Relaxed structures from a DFT study of Rh on Mo's site in free-standing monolayer 2H-MoTe2

They can include metastable forms and reference structures, such as a clean host or a free molecule. Learned potentials proposed many of the starting structures, and made any amorphous part.

A slab (Mo35RhTe72, charge +1, net moment 2 μB), relaxed in HSE06:
108
Lattice="21.0747 0 0 -10.5374 18.2512 0 0 0 20" pbc="T T F"
Te 3.554 2.034 8.193
Te 7.042 2.032 8.217
Te 10.537 2.036 8.206
Te 14.032 2.033 8.216
Te 17.52 2.034 8.192
Te -1.755 5.068 8.174
Te 1.755 5.068 8.174
Te 5.273 5.085 8.217
Te 8.784 5.08 8.211
Te 12.29 5.081 8.211
Te 15.802 5.085 8.217
Te -3.516 8.109 8.211
Te 0 8.089 8.232
Te 3.515 8.109 8.21
Te 7.03 8.121 8.207
Te 10.537 8.123 8.212
Te 14.044 8.121 8.208
Te -5.265 11.149 8.211
Te -1.754 11.144 8.208
Te 1.753 11.144 8.208
Te 5.265 11.149 8.21
Te 8.781 11.165 8.215
Te 12.294 11.165 8.215
Te -7.004 14.191 8.203
Te -3.503 14.188 8.22
Te -0.001 14.186 8.208
Te 3.502 14.188 8.218
Te 7.004 14.191 8.201
Te 10.538 14.212 8.211
Te -5.212 17.221 8.179
Te -1.741 17.236 8.209
Te 1.741 17.236 8.209
Te 5.212 17.221 8.177
Te -8.715 17.251 8.264
Te 8.715 17.251 8.263
Te 0 1.897 8.375
Mo 3.649 0.027 10.001
Mo 10.537 0.01 10
Mo 17.425 0.027 9.999
Mo 1.847 3.099 10
Mo 5.282 3.052 10
Mo 8.792 3.051 10
Mo 12.283 3.05 10
Mo 15.792 3.051 10
Mo 19.227 3.099 10
Mo 0 6.024 10
Mo -3.492 6.08 10
Mo 3.492 6.081 10
Mo 7.03 6.099 10
Mo 10.537 6.095 10
Mo 14.044 6.099 10
Mo -1.767 9.121 10
Mo 1.766 9.121 10
Mo 5.273 9.123 10
Mo 8.781 9.137 10
Mo 12.294 9.136 10
Mo 15.801 9.123 10.001
Mo -7.016 12.175 10.001
Mo -3.507 12.156 10.001
Mo 0 12.158 10
Mo 3.507 12.156 10
Mo 7.015 12.175 10
Mo 10.537 12.188 10
Mo -8.75 15.195 10.001
Mo -5.263 15.221 10.001
Mo -1.745 15.209 10
Mo 1.744 15.209 10
Mo 5.262 15.222 9.999
Mo 8.75 15.195 10
Rh 10.536 18.001 10
Mo -3.497 18.241 10.001
Mo 3.497 18.241 9.999
Te 0 1.896 11.624
Te -8.715 17.25 11.738
Te 8.713 17.25 11.738
Te 3.554 2.035 11.808
Te 7.042 2.033 11.784
Te 10.537 2.036 11.794
Te 14.032 2.033 11.783
Te 17.52 2.034 11.807
Te -1.755 5.067 11.826
Te 1.755 5.068 11.826
Te 5.273 5.085 11.783
Te 8.784 5.081 11.789
Te 12.29 5.08 11.789
Te 15.802 5.084 11.783
Te -3.516 8.109 11.79
Te 0 8.088 11.768
Te 3.515 8.109 11.789
Te 7.03 8.121 11.793
Te 10.537 8.123 11.789
Te 14.044 8.12 11.793
Te -5.265 11.149 11.79
Te -1.753 11.144 11.792
Te 1.753 11.144 11.792
Te 5.265 11.149 11.789
Te 8.78 11.165 11.785
Te 12.294 11.165 11.786
Te -7.004 14.191 11.8
Te -3.502 14.188 11.782
Te 0 14.186 11.792
Te 3.502 14.188 11.781
Te 7.003 14.191 11.798
Te 10.537 14.212 11.79
Te -5.212 17.221 11.823
Te -1.741 17.236 11.792
Te 1.741 17.236 11.791
Te 5.212 17.221 11.822

A slab (Mo35RhTe72, charge +1), relaxed in HSE06:
108
Lattice="21.0747 0 0 -10.5374 18.2512 0 0 0 20" pbc="T T F"
Te 7.067 2.031 8.226
Te 10.553 2.031 8.212
Te 14.046 2.025 8.203
Te 17.56 2.009 8.207
Te 3.61 2.085 8.163
Te -1.736 5.033 8.192
Te 1.779 5.074 8.181
Te 5.293 5.104 8.226
Te 8.8 5.081 8.206
Te 12.303 5.073 8.216
Te 15.815 5.058 8.224
Te -3.514 8.095 8.219
Te 0 8.084 8.234
Te 3.516 8.118 8.202
Te 7.036 8.124 8.212
Te 10.545 8.119 8.215
Te 14.051 8.113 8.203
Te -1.769 11.145 8.206
Te 1.74 11.143 8.213
Te 5.253 11.142 8.214
Te -5.283 11.16 8.218
Te 8.777 11.153 8.203
Te 12.288 11.168 8.224
Te -7.046 14.231 8.191
Te -3.535 14.208 8.234
Te -0.017 14.186 8.213
Te 3.481 14.177 8.204
Te 6.977 14.159 8.21
Te 10.52 14.205 8.207
Te -1.75 17.236 8.202
Te 1.738 17.229 8.214
Te 5.213 17.214 8.21
Te 8.663 17.17 8.176
Te -5.253 17.255 8.181
Te 0.087 1.923 8.355
Te -8.829 17.366 8.355
Mo 10.531 0 10.002
Mo 14.029 0.005 10.001
Mo 3.649 0.138 9.999
Mo 12.312 3.039 10.002
Mo 15.804 3.012 10
Mo 19.303 3.03 9.999
Mo 1.943 3.091 10
Mo 5.308 3.064 10.001
Mo 8.817 3.061 10.002
Mo 0.006 6.018 10
Mo -3.479 6.052 10
Mo 3.501 6.11 10.001
Mo 7.059 6.106 10.002
Mo 10.546 6.09 10.002
Mo 14.058 6.092 10.001
Mo -1.767 9.122 10.001
Mo 1.769 9.118 10.001
Mo 5.265 9.121 10.002
Mo 8.789 9.144 10.002
Mo 12.305 9.129 10.001
Mo 15.793 9.118 10.001
Mo 7.019 12.147 10.001
Mo -7.034 12.213 10
Mo -3.52 12.159 10.001
Mo -0.02 12.156 10.001
Mo 3.496 12.163 10.002
Mo 10.51 12.183 10
Mo -5.322 15.247 10
Mo -1.756 15.224 10.001
Mo 1.744 15.197 10.002
Mo 5.229 15.187 10.001
Mo 8.728 15.207 10
Mo 12.276 15.202 9.999
Rh 10.237 18.078 9.998
Mo -3.495 18.228 10.001
Mo 6.995 18.207 10
Te 0.086 1.922 11.643
Te -8.829 17.366 11.642
Te 7.066 2.031 11.777
Te 10.553 2.031 11.792
Te 14.047 2.025 11.8
Te 17.561 2.009 11.792
Te 3.609 2.084 11.837
Te -1.736 5.032 11.808
Te 1.779 5.073 11.819
Te 5.293 5.104 11.777
Te 8.8 5.081 11.798
Te 12.304 5.074 11.788
Te 15.816 5.058 11.778
Te -3.514 8.095 11.783
Te -0.001 8.083 11.767
Te 3.515 8.117 11.801
Te 7.036 8.124 11.792
Te 10.546 8.119 11.788
Te 14.051 8.113 11.799
Te -1.77 11.145 11.796
Te 1.74 11.143 11.789
Te 5.253 11.142 11.789
Te -5.284 11.16 11.783
Te 8.778 11.154 11.8
Te 12.288 11.169 11.777
Te -7.047 14.232 11.808
Te -3.537 14.208 11.767
Te -0.017 14.186 11.79
Te 3.482 14.178 11.799
Te 6.978 14.16 11.791
Te 10.52 14.205 11.792
Te -1.75 17.236 11.801
Te 1.738 17.23 11.789
Te 5.214 17.215 11.791
Te 8.663 17.17 11.822
Te -5.255 17.255 11.819

A slab (Mo35RhTe72, charge +1), relaxed in HSE06:
108
Lattice="21.0747 0 0 -10.5374 18.2512 0 0 0 20" pbc="T T F"
Te 3.554 2.033 8.193
Te 7.042 2.031 8.215
Te 10.537 2.035 8.203
Te 14.032 2.031 8.215
Te 17.52 2.033 8.192
Te -1.753 5.068 8.173
Te 1.754 5.068 8.173
Te 5.272 5.084 8.216
Te 8.784 5.079 8.208
Te 12.291 5.079 8.208
Te 15.803 5.083 8.216
Te -3.516 8.108 8.208
Te 0 8.088 8.23
Te 3.516 8.108 8.209
Te 7.03 8.12 8.205
Te 10.537 8.122 8.209
Te 14.045 8.119 8.204
Te -5.266 11.149 8.209
Te -1.754 11.144 8.205
Te 1.753 11.144 8.206
Te 5.266 11.149 8.209
Te 8.781 11.164 8.213
Te 12.294 11.164 8.213
Te -7.005 14.192 8.201
Te -3.503 14.188 8.217
Te 0 14.185 8.206
Te 3.502 14.188 8.217
Te 7.005 14.192 8.201
Te 10.537 14.211 8.209
Te -5.213 17.221 8.178
Te -1.741 17.234 8.206
Te 1.741 17.234 8.206
Te 5.213 17.221 8.177
Te -8.717 17.251 8.265
Te 8.718 17.253 8.266
Te 0 1.897 8.376
Mo 3.648 0.026 10.001
Mo 10.537 0.009 9.997
Mo 17.426 0.026 10
Mo 8.792 3.05 9.997
Mo 12.283 3.049 9.997
Mo 1.849 3.101 10.001
Mo 5.282 3.052 9.999
Mo 15.792 3.05 9.999
Mo 19.225 3.1 10.001
Mo 0 6.025 10
Mo -3.492 6.08 9.999
Mo 3.492 6.08 9.999
Mo 7.03 6.098 9.998
Mo 10.537 6.094 9.997
Mo 14.045 6.098 9.997
Mo -1.767 9.121 9.998
Mo 1.767 9.121 9.998
Mo 5.274 9.122 9.998
Mo 8.78 9.135 9.997
Mo 12.294 9.135 9.997
Mo 15.801 9.122 9.997
Mo -7.016 12.175 9.998
Mo -3.508 12.155 9.998
Mo 0 12.158 9.997
Mo 3.507 12.155 9.998
Mo 7.016 12.175 9.998
Mo 10.537 12.186 9.999
Mo -8.752 15.193 10.001
Mo -5.263 15.22 9.999
Mo -1.744 15.208 9.998
Mo 1.744 15.208 9.998
Mo 5.263 15.221 9.999
Mo 8.751 15.193 10
Rh 10.54 18.004 10.004
Mo -3.496 18.239 9.998
Mo 3.496 18.239 9.998
Te 0 1.899 11.629
Te -8.714 17.25 11.739
Te 8.716 17.252 11.737
Te 3.556 2.033 11.808
Te 7.043 2.032 11.781
Te 10.537 2.035 11.791
Te 14.031 2.031 11.781
Te 17.518 2.034 11.808
Te -1.754 5.07 11.826
Te 1.754 5.07 11.827
Te 5.273 5.085 11.781
Te 8.784 5.08 11.786
Te 12.29 5.079 11.786
Te 15.802 5.084 11.781
Te -3.516 8.109 11.787
Te 0 8.09 11.767
Te 3.516 8.109 11.788
Te 7.03 8.12 11.79
Te 10.537 8.121 11.785
Te 14.044 8.119 11.79
Te -5.265 11.148 11.787
Te -1.754 11.144 11.79
Te 1.753 11.144 11.79
Te 5.265 11.149 11.787
Te 8.78 11.163 11.783
Te 12.294 11.163 11.783
Te -7.003 14.19 11.798
Te -3.502 14.187 11.779
Te 0 14.184 11.789
Te 3.502 14.187 11.779
Te 7.003 14.191 11.797
Te 10.537 14.208 11.791
Te -5.211 17.22 11.821
Te -1.74 17.234 11.789
Te 1.74 17.234 11.789
Te 5.211 17.22 11.821

A slab (Mo35RhTe72, net moment 3 μB), relaxed in HSE06:
108
Lattice="21.0747 0 0 -10.5374 18.2512 0 0 0 20" pbc="T T F"
Te -1.747 5.155 8.119
Te 5.199 17.187 8.12
Te 3.513 2.026 8.216
Te 7.03 2.031 8.211
Te 10.536 2.029 8.206
Te 14.053 2.012 8.216
Te 1.746 5.106 8.184
Te 5.262 5.073 8.223
Te 8.784 5.07 8.214
Te 12.304 5.063 8.222
Te 15.821 5.075 8.216
Te -3.519 8.125 8.218
Te 0.003 8.132 8.225
Te 3.516 8.121 8.211
Te 7.028 8.109 8.209
Te 10.538 8.109 8.214
Te 14.048 8.111 8.206
Te 5.263 11.146 8.211
Te 12.293 11.147 8.212
Te -5.265 11.151 8.211
Te -1.756 11.16 8.206
Te 1.75 11.158 8.204
Te 8.774 11.157 8.222
Te -6.995 14.173 8.206
Te -3.499 14.187 8.208
Te -0.005 14.192 8.207
Te 3.498 14.183 8.225
Te 6.99 14.186 8.181
Te 10.544 14.194 8.217
Te -8.696 17.186 8.187
Te -5.236 17.223 8.208
Te -1.752 17.236 8.21
Te 1.741 17.236 8.218
Te 17.585 2.016 8.276
Te -0.028 1.974 8.363
Te 8.816 17.287 8.363
Mo 7.035 0 10
Mo 10.526 0.009 10
Mo 5.274 3.034 10
Mo 8.785 3.041 10
Mo 12.291 3.022 10
Mo 1.802 3.134 10
Mo 15.779 3.058 10
Mo -1.775 3.284 10
Mo -3.476 6.092 10
Mo -0.015 6.088 10
Mo 3.492 6.099 10
Mo 7.027 6.087 10
Mo 10.54 6.082 10
Mo 14.065 6.096 10
Mo -1.763 9.147 10
Mo 1.768 9.145 10
Mo 5.276 9.121 10
Mo 8.778 9.122 10
Mo 12.297 9.122 10
Mo 15.792 9.131 10
Mo 3.502 12.149 10
Mo -7.02 12.16 10
Mo -3.508 12.167 10
Mo -0.004 12.17 10
Mo 7.003 12.178 10
Mo 10.545 12.164 10
Mo 8.725 15.122 10
Mo -8.738 15.189 10
Mo -5.249 15.196 10
Mo -1.754 15.206 10
Mo 1.735 15.205 10
Mo 5.261 15.22 10
Rh -10.307 18.118 10.001
Mo 6.806 18.148 10
Mo -6.99 18.228 10
Mo 3.522 18.216 10
Te -0.028 1.975 11.638
Te 8.814 17.287 11.638
Te 17.585 2.015 11.723
Te 3.514 2.026 11.784
Te 7.03 2.03 11.789
Te 10.536 2.029 11.794
Te 14.053 2.012 11.784
Te 1.746 5.106 11.816
Te 5.262 5.073 11.777
Te 8.784 5.07 11.787
Te 12.304 5.063 11.778
Te 15.821 5.075 11.784
Te -3.519 8.125 11.782
Te 0.003 8.132 11.775
Te 3.516 8.121 11.789
Te 7.028 8.109 11.791
Te 10.538 8.109 11.786
Te 14.048 8.111 11.794
Te 5.263 11.146 11.789
Te 12.294 11.147 11.788
Te -5.265 11.151 11.789
Te -1.756 11.16 11.793
Te 1.749 11.158 11.796
Te 8.774 11.157 11.778
Te -6.995 14.173 11.794
Te -3.499 14.187 11.791
Te -0.005 14.192 11.793
Te 3.498 14.183 11.775
Te 6.99 14.186 11.819
Te 10.544 14.194 11.783
Te -8.694 17.185 11.814
Te -5.236 17.223 11.791
Te -1.752 17.236 11.789
Te 1.741 17.236 11.782
Te -1.747 5.155 11.881
Te 5.199 17.187 11.88

A slab (Mo35RhTe72, net moment 1 μB), relaxed in HSE06:
108
Lattice="21.0747 0 0 -10.5374 18.2512 0 0 0 20" pbc="T T F"
Te -1.759 5.178 8.116
Te 5.214 17.183 8.12
Te 3.509 2.027 8.204
Te 7.026 2.025 8.214
Te 10.536 2.025 8.206
Te 14.057 2.008 8.218
Te 1.741 5.09 8.209
Te 5.261 5.065 8.222
Te 8.783 5.064 8.211
Te 12.303 5.059 8.222
Te 15.817 5.077 8.215
Te -3.522 8.134 8.218
Te 0.004 8.137 8.22
Te 3.512 8.114 8.208
Te 7.025 8.102 8.209
Te 10.536 8.105 8.215
Te 14.046 8.109 8.203
Te -5.264 11.15 8.211
Te 5.263 11.14 8.213
Te 8.77 11.15 8.22
Te 12.294 11.143 8.218
Te -1.755 11.163 8.205
Te 1.751 11.157 8.204
Te -6.982 14.16 8.186
Te -3.5 14.19 8.214
Te -0.003 14.193 8.207
Te 3.505 14.183 8.229
Te 6.991 14.179 8.17
Te 10.554 14.183 8.219
Te -8.721 17.175 8.222
Te -5.25 17.226 8.216
Te -1.753 17.234 8.208
Te 1.747 17.235 8.218
Te -0.049 2.04 8.318
Te 17.589 2.019 8.278
Te 8.867 17.299 8.397
Rh 0.271 0.026 10.002
Mo 10.526 0.005 10
Mo 5.262 3.026 10
Mo 8.784 3.038 10
Mo 12.291 3.018 10
Mo 1.786 3.077 10.001
Mo 15.78 3.061 10
Mo -1.781 3.309 10.001
Mo -3.486 6.103 10
Mo -0.027 6.101 10
Mo 3.497 6.094 10
Mo 7.027 6.078 10
Mo 10.536 6.076 9.999
Mo 14.062 6.096 9.999
Mo 1.767 9.142 9.999
Mo 5.27 9.112 10
Mo 8.773 9.117 10
Mo 12.298 9.114 10
Mo 15.788 9.132 10
Mo -1.76 9.151 9.999
Mo 3.504 12.145 10
Mo -7.014 12.166 10.001
Mo -3.506 12.164 10
Mo -0.003 12.17 10
Mo 7.005 12.175 10.001
Mo 10.536 12.151 10.001
Mo -8.708 15.138 10.002
Mo 8.718 15.089 10.002
Mo -5.264 15.19 10.001
Mo -1.751 15.209 10
Mo 1.738 15.205 10
Mo 5.277 15.216 10.001
Mo -7.004 18.248 10.002
Mo -3.502 18.246 10.001
Mo 3.531 18.209 10.001
Mo 6.813 18.15 10.002
Te 8.866 17.299 11.607
Te -0.049 2.041 11.685
Te 17.588 2.02 11.724
Te 3.51 2.028 11.798
Te 7.027 2.026 11.786
Te 10.536 2.025 11.793
Te 14.056 2.008 11.782
Te 1.741 5.091 11.791
Te 5.262 5.066 11.778
Te 8.783 5.065 11.788
Te 12.303 5.059 11.777
Te 15.817 5.078 11.784
Te -3.522 8.134 11.781
Te 0.004 8.137 11.779
Te 3.512 8.114 11.791
Te 7.024 8.101 11.79
Te 10.536 8.104 11.785
Te 14.047 8.108 11.796
Te -5.264 11.149 11.79
Te 5.262 11.139 11.787
Te 8.769 11.149 11.782
Te 12.294 11.142 11.784
Te -1.754 11.163 11.795
Te 1.75 11.157 11.795
Te -6.981 14.16 11.817
Te -3.5 14.19 11.787
Te -0.003 14.193 11.793
Te 3.504 14.183 11.772
Te 6.99 14.179 11.833
Te 10.554 14.182 11.785
Te -8.721 17.175 11.782
Te -5.249 17.226 11.787
Te -1.752 17.234 11.792
Te 1.746 17.235 11.782
Te -1.76 5.179 11.884
Te 5.213 17.184 11.883

A slab (Mo35RhTe72, charge -1, net moment 2 μB), relaxed in r2SCAN+rVV10:
108
Lattice="21.2375 0 0 -10.6187 18.3922 0 0 0 20" pbc="T T F"
Te -1.749 5.167 8.121
Te -5.229 17.341 8.143
Te 5.203 17.315 8.119
Te 7.096 2.037 8.216
Te 10.626 2.045 8.2
Te 14.163 2.029 8.208
Te 3.565 2.052 8.215
Te 5.305 5.122 8.217
Te 8.853 5.112 8.209
Te 12.403 5.107 8.216
Te 15.951 5.103 8.213
Te 1.766 5.153 8.154
Te -3.542 8.179 8.214
Te 0.005 8.183 8.222
Te 3.545 8.188 8.203
Te 7.086 8.183 8.205
Te 10.624 8.18 8.207
Te 14.161 8.177 8.201
Te -5.307 11.241 8.201
Te -1.769 11.239 8.197
Te 1.76 11.239 8.199
Te 5.302 11.238 8.201
Te 8.847 11.254 8.211
Te 12.39 11.253 8.215
Te -7.059 14.312 8.2
Te -3.528 14.295 8.215
Te -0.007 14.292 8.196
Te 3.51 14.283 8.208
Te 7.04 14.302 8.206
Te 10.617 14.328 8.201
Te -1.75 17.362 8.2
Te 1.747 17.36 8.21
Te 17.733 2.012 8.266
Te -8.771 17.405 8.276
Te 8.762 17.38 8.272
Te 0.016 1.92 8.407
Mo 10.613 0.005 10
Mo 5.334 3.075 10
Mo 8.869 3.065 10
Mo 12.393 3.051 10
Mo 15.912 3.064 10
Mo 1.855 3.207 9.999
Mo -1.778 3.274 10
Mo -3.494 6.127 10
Mo -0.005 6.119 9.999
Mo 7.085 6.146 10
Mo 10.624 6.137 10
Mo 14.179 6.143 10
Mo 3.51 6.156 9.999
Mo -1.774 9.213 9.999
Mo 1.783 9.213 10
Mo 5.314 9.204 10
Mo 8.854 9.207 10
Mo 12.395 9.198 10
Mo 15.918 9.204 9.999
Mo -3.534 12.246 9.999
Mo 3.526 12.245 10
Mo -7.062 12.272 9.999
Mo -0.007 12.258 10
Mo 7.058 12.261 10
Mo 10.617 12.286 10
Mo -8.822 15.304 10
Mo -5.292 15.344 9.999
Mo -1.752 15.322 10
Mo 1.745 15.309 10
Mo 5.256 15.336 10
Mo 8.814 15.289 10
Rh 10.604 18.109 10
Mo 6.839 18.271 10
Mo -6.864 18.376 10
Mo -3.516 18.357 10
Mo 3.529 18.359 10
Te 0.016 1.919 11.592
Te 17.733 2.012 11.733
Te -8.771 17.405 11.724
Te 8.762 17.38 11.728
Te 7.096 2.037 11.783
Te 10.626 2.045 11.799
Te 14.163 2.03 11.792
Te 3.565 2.052 11.784
Te 5.305 5.122 11.781
Te 8.853 5.113 11.79
Te 12.403 5.107 11.783
Te 15.951 5.104 11.786
Te 1.766 5.153 11.845
Te -3.542 8.179 11.785
Te 0.005 8.183 11.777
Te 3.545 8.188 11.796
Te 7.086 8.183 11.794
Te 10.624 8.18 11.792
Te 14.161 8.177 11.798
Te -5.307 11.241 11.798
Te -1.77 11.239 11.802
Te 1.76 11.239 11.8
Te 5.302 11.238 11.798
Te 8.848 11.254 11.788
Te 12.39 11.253 11.784
Te -7.059 14.312 11.799
Te -3.528 14.295 11.784
Te -0.007 14.292 11.803
Te 3.51 14.282 11.792
Te 7.041 14.302 11.794
Te 10.618 14.328 11.798
Te -1.75 17.362 11.799
Te 1.747 17.36 11.79
Te -1.749 5.167 11.879
Te -5.229 17.341 11.856
Te 5.203 17.315 11.881

A slab (Mo35RhTe72, charge -1), relaxed in r2SCAN+rVV10:
108
Lattice="21.2375 0 0 -10.6187 18.3922 0 0 0 20" pbc="T T F"
Te -1.759 5.157 8.145
Te -7.033 14.291 8.145
Te 7.086 2.032 8.222
Te 10.624 2.045 8.206
Te 14.163 2.045 8.2
Te 17.714 2.032 8.226
Te 3.565 2.059 8.181
Te 1.765 5.134 8.168
Te 5.302 5.121 8.222
Te 8.85 5.109 8.203
Te 12.396 5.111 8.212
Te 15.949 5.112 8.224
Te -3.535 8.188 8.205
Te 0.005 8.179 8.227
Te 3.541 8.184 8.196
Te 7.083 8.178 8.206
Te 10.624 8.18 8.212
Te 14.164 8.177 8.199
Te -5.295 11.236 8.205
Te -1.763 11.244 8.195
Te 1.764 11.241 8.202
Te 5.302 11.233 8.21
Te 8.852 11.243 8.199
Te 12.402 11.256 8.224
Te -3.534 14.308 8.226
Te -0.002 14.3 8.202
Te 3.513 14.29 8.196
Te 7.036 14.28 8.2
Te 10.617 14.324 8.225
Te 5.266 17.345 8.201
Te 8.726 17.299 8.153
Te -5.291 17.355 8.168
Te -1.761 17.367 8.196
Te 1.76 17.367 8.21
Te 0.002 1.958 8.383
Te -8.923 17.415 8.383
Mo 10.612 -0.001 10
Mo 14.147 0.004 10
Mo 3.681 0.053 9.999
Mo 5.31 3.066 9.999
Mo 8.862 3.07 9.999
Mo 12.398 3.06 10
Mo 15.925 3.052 10
Mo -1.818 3.222 10
Mo 1.887 3.162 10
Mo -0.006 6.109 10
Mo 7.089 6.14 9.999
Mo 10.618 6.13 9.999
Mo 14.166 6.144 10
Mo -3.494 6.152 10
Mo 3.506 6.161 10
Mo -5.31 9.196 10
Mo -1.775 9.218 10
Mo 1.79 9.209 10
Mo 5.305 9.191 10
Mo 8.849 9.207 9.999
Mo 12.404 9.196 10
Mo -3.523 12.246 10
Mo 7.076 12.249 10
Mo -7.038 12.29 10
Mo -0.004 12.259 10
Mo 3.526 12.261 10
Mo 10.605 12.265 9.999
Mo -8.74 15.207 9.999
Mo -5.332 15.333 10
Mo -1.749 15.338 10
Mo 1.762 15.315 10
Mo 5.266 15.302 10
Mo 8.781 15.305 9.999
Rh 10.328 18.225 10
Mo -3.53 18.349 9.999
Mo 7.028 18.343 10
Te 0.002 1.958 11.616
Te -8.923 17.415 11.616
Te 7.086 2.032 11.777
Te 10.623 2.045 11.793
Te 14.163 2.045 11.8
Te 17.714 2.032 11.774
Te 3.565 2.058 11.818
Te 1.766 5.133 11.831
Te 5.302 5.12 11.777
Te 8.85 5.109 11.795
Te 12.396 5.111 11.787
Te 15.949 5.112 11.775
Te -3.536 8.188 11.795
Te 0.005 8.178 11.774
Te 3.541 8.183 11.804
Te 7.083 8.178 11.793
Te 10.624 8.18 11.787
Te 14.163 8.177 11.8
Te -5.296 11.237 11.795
Te -1.763 11.244 11.806
Te 1.765 11.241 11.798
Te 5.302 11.233 11.79
Te 8.852 11.243 11.8
Te 12.401 11.256 11.775
Te -3.534 14.308 11.774
Te -0.002 14.3 11.798
Te 3.513 14.29 11.805
Te 7.036 14.28 11.799
Te 10.617 14.324 11.774
Te 5.266 17.346 11.799
Te 8.727 17.299 11.846
Te -5.291 17.355 11.831
Te -1.761 17.368 11.804
Te 1.76 17.368 11.79
Te -1.759 5.157 11.855
Te -7.033 14.291 11.854

A slab (Mo35RhTe72, charge -1, net moment 2 μB), relaxed in r2SCAN+rVV10:
108
Lattice="21.2375 0 0 -10.6187 18.3922 0 0 0 20" pbc="T T F"
Te -1.773 5.231 8.118
Te -7.012 14.252 8.143
Te 5.271 17.324 8.121
Te 3.52 2.036 8.202
Te 7.07 2.037 8.215
Te 10.62 2.042 8.201
Te 14.177 2.028 8.214
Te 1.756 5.147 8.206
Te 5.298 5.105 8.212
Te 8.848 5.103 8.207
Te 12.399 5.099 8.216
Te 15.945 5.113 8.208
Te -3.54 8.201 8.21
Te 0.007 8.213 8.208
Te 3.539 8.184 8.201
Te 7.077 8.166 8.206
Te 10.62 8.171 8.209
Te 14.162 8.169 8.2
Te -5.291 11.229 8.2
Te 1.767 11.25 8.2
Te 5.302 11.229 8.204
Te 8.837 11.238 8.218
Te 12.405 11.23 8.216
Te -1.76 11.254 8.197
Te -3.524 14.302 8.216
Te 0.002 14.307 8.197
Te 3.535 14.298 8.223
Te 7.04 14.288 8.155
Te 10.626 14.281 8.216
Te -5.305 17.352 8.201
Te -1.769 17.37 8.202
Te 1.765 17.372 8.215
Te 17.745 2.03 8.267
Te -0.05 2.118 8.271
Te -8.841 17.288 8.278
Te 8.964 17.42 8.407
Mo 10.608 0.007 10
Rh 0.235 0.159 10
Mo 12.39 3.043 10
Mo 1.786 3.117 10
Mo 5.289 3.057 10
Mo 8.852 3.06 10
Mo 15.923 3.082 10
Mo -1.782 3.336 10
Mo 7.075 6.123 10
Mo 10.619 6.125 10
Mo 14.176 6.136 10
Mo -3.514 6.158 10
Mo -0.032 6.174 10
Mo 3.532 6.152 10
Mo -1.765 9.229 10
Mo 1.78 9.218 10
Mo 5.307 9.19 10
Mo 8.841 9.185 10
Mo 12.4 9.18 10
Mo 15.923 9.2 10
Mo 3.533 12.243 10
Mo 10.625 12.236 10
Mo -7.036 12.261 10
Mo -3.525 12.25 10
Mo 0.001 12.271 10
Mo 7.044 12.276 10
Mo -8.724 15.15 10
Mo 8.769 15.183 10
Mo -5.314 15.305 10
Mo -1.752 15.331 10
Mo 1.754 15.324 10
Mo 5.319 15.338 10
Mo 6.895 18.296 10
Mo -7.045 18.383 10
Mo -3.539 18.373 10
Mo 3.567 18.355 10
Te 8.964 17.421 11.594
Te 17.745 2.03 11.733
Te -0.05 2.117 11.729
Te -8.841 17.289 11.722
Te 3.52 2.036 11.798
Te 7.07 2.037 11.784
Te 10.619 2.042 11.799
Te 14.176 2.028 11.786
Te 1.756 5.147 11.794
Te 5.298 5.105 11.788
Te 8.848 5.103 11.793
Te 12.399 5.099 11.784
Te 15.945 5.113 11.792
Te -3.54 8.201 11.79
Te 0.006 8.213 11.792
Te 3.539 8.184 11.799
Te 7.077 8.166 11.794
Te 10.62 8.171 11.791
Te 14.163 8.169 11.8
Te -5.291 11.229 11.8
Te 1.767 11.25 11.801
Te 5.302 11.229 11.797
Te 8.837 11.238 11.782
Te 12.405 11.23 11.784
Te -1.761 11.254 11.804
Te -3.524 14.302 11.784
Te 0.002 14.307 11.803
Te 3.535 14.298 11.778
Te 7.04 14.288 11.846
Te 10.626 14.281 11.785
Te -5.305 17.352 11.799
Te -1.769 17.37 11.798
Te 1.765 17.372 11.786
Te -1.773 5.231 11.882
Te -7.012 14.252 11.857
Te 5.271 17.325 11.88
